Relaxed crystal structures

TiSn2O6 (P42/mnm), relaxed in r2SCAN+U:
{"group": "P4_2/mnm", "cell": {"a": 4.704, "c": 9.396}, "sites": [["Ti", "2a", 0, 0, 0], ["Sn", "4e", 0, 0, 0.3338], ["O", "4f", 0.2974, 0.2974, 0], ["O", "8j", 0.3089, 0.3089, 0.3393]]}

BaSr3Ti4O12 (P4/mmm), relaxed in r2SCAN+U:
{"group": "P4/mmm", "cell": {"a": 3.933, "c": 15.73}, "sites": [["Ba", "1a", 0, 0, 0], ["Sr", "1b", 0, 0, 0.5], ["Sr", "2g", 0, 0, 0.2524], ["Ti", "2h", 0.5, 0.5, 0.1288], ["Ti", "2h", 0.5, 0.5, 0.3762], ["O", "1c", 0.5, 0.5, 0], ["O", "1d", 0.5, 0.5, 0.5], ["O", "2h", 0.5, 0.5, 0.2522], ["O", "4i", 0, 0.5, 0.1304], ["O", "4i", 0, 0.5, 0.3762]]}

TiTaSbO6 (P-1), relaxed in r2SCAN+U:
{"group": "P-1", "cell": {"a": 4.837, "b": 5.504, "c": 8.659, "alpha": 91.5, "beta": 106.24, "gamma": 90.51}, "sites": [["Ti", "2i", 0.0651, 0.329, 0.1526], ["Ta", "2i", 0.4125, 0.1739, 0.8477], ["Sb", "2i", 0.298, 0.7423, 0.4995], ["O", "2i", 0.0947, 0.9245, 0.7767], ["O", "2i", 0.1749, 0.4312, 0.7744], ["O", "2i", 0.2213, 0.6521, 0.0611], ["O", "2i", 0.3426, 0.1511, 0.0627], ["O", "2i", 0.3503, 0.4162, 0.3627], ["O", "2i", 0.4871, 0.0863, 0.6365]]}

Y4Ti3SnO14 (R-3m), relaxed in r2SCAN+U:
{"group": "R-3m", "cell": {"a": 7.202, "c": 17.611}, "sites": [["Y", "3a", 0, 0, 0], ["Y", "9d", 0.5, 0, 0.5], ["Ti", "9e", 0.5, 0, 0], ["Sn", "3b", 0, 0, 0.5], ["O", "6c", 0, 0, 0.1242], ["O", "18h", 0.1356, 0.8644, 0.6903], ["O", "18h", 0.1436, 0.8564, 0.4439]]}

TiTaSbO6 (Cc), relaxed in r2SCAN+U:
{"group": "Cc", "cell": {"a": 16.617, "b": 4.85, "c": 5.512, "beta": 91.72}, "sites": [["Ti", "4a", 0.8262, 0.7332, 0.3275], ["Ta", "4a", 0.1735, 0.2602, 0.6715], ["Sb", "4a", -0.0053, 0.8, 0.7427], ["O", "4a", 0.1321, 0.4571, 0.9298], ["O", "4a", 0.857, 0.5379, 0.0752], ["O", "4a", 0.7765, 0.9433, 0.6564], ["O", "4a", 0.2143, 0.0621, 0.3512], ["O", "4a", 0.9283, 0.9164, 0.4118], ["O", "4a", 0.0652, 0.0806, 0.5832]]}
